Relaxed structures: ZnGeSb2

In ZnGeSb2, a fraction x of the Ge atoms was replaced by Si. Every composition used one cell of 8 atoms with 2 of these sites, and the atoms and the lattice relaxed.

ZnGeSb2 (I-42d), relaxed in MS-PBEl (VASP):
{"group": "I-42d", "cell": {"a": 6.13, "c": 12.244}, "sites": [["Ge", "4b", 0, 0, 0.5], ["Sb", "8d", 0.2443, 0.75, 0.125], ["Zn", "4a", 0, 0, 0]]}

ZnGeSb2 (I-42d), relaxed in rev-vdW-DF2 (CP2K):
{"group": "I-42d", "cell": {"a": 6.215, "c": 12.379}, "sites": [["Ge", "4b", 0, 0, 0.5], ["Sb", "8d", 0.244, 0.75, 0.125], ["Zn", "4a", 0, 0, 0]]}

Zn2SiGeSb4 (I-4), relaxed in MS-PBEl (VASP):
{"group": "I-4", "cell": {"a": 6.11, "c": 12.081}, "sites": [["Ge", "2b", 0, 0, 0.5], ["Sb", "8g", 0.2454, 0.2487, 0.8731], ["Si", "2d", 0, 0.5, 0.75], ["Zn", "2a", 0, 0, 0], ["Zn", "2c", 0, 0.5, 0.25]]}

Zn2SiGeSb4 (I-4), relaxed in HISS (our DFT code):
{"group": "I-4", "cell": {"a": 6.071, "c": 11.985}, "sites": [["Ge", "2b", 0, 0, 0.5], ["Sb", "8g", 0.2457, 0.2538, 0.8733], ["Si", "2d", 0, 0.5, 0.75], ["Zn", "2a", 0, 0, 0], ["Zn", "2c", 0, 0.5, 0.25]]}

Zn2SiGeSb4 (I-4), relaxed in rev-vdW-DF2 (CP2K):
{"group": "I-4", "cell": {"a": 6.181, "c": 12.248}, "sites": [["Ge", "2b", 0, 0, 0.5], ["Sb", "8g", 0.2443, 0.2493, 0.8728], ["Si", "2d", 0, 0.5, 0.75], ["Zn", "2a", 0, 0, 0], ["Zn", "2c", 0, 0.5, 0.25]]}

ZnSiSb2 (I-42d), relaxed in HISS (our DFT code):
{"group": "I-42d", "cell": {"a": 6.043, "c": 11.882}, "sites": [["Sb", "8d", 0.2421, 0.75, 0.625], ["Si", "4b", 0, 0, 0.5], ["Zn", "4a", 0, 0, 0]]}

ZnSiSb2 (I-42d), relaxed in rev-vdW-DF2 (CP2K):
{"group": "I-42d", "cell": {"a": 6.144, "c": 12.115}, "sites": [["Sb", "8d", 0.2455, 0.75, 0.625], ["Si", "4b", 0, 0, 0.5], ["Zn", "4a", 0, 0, 0]]}
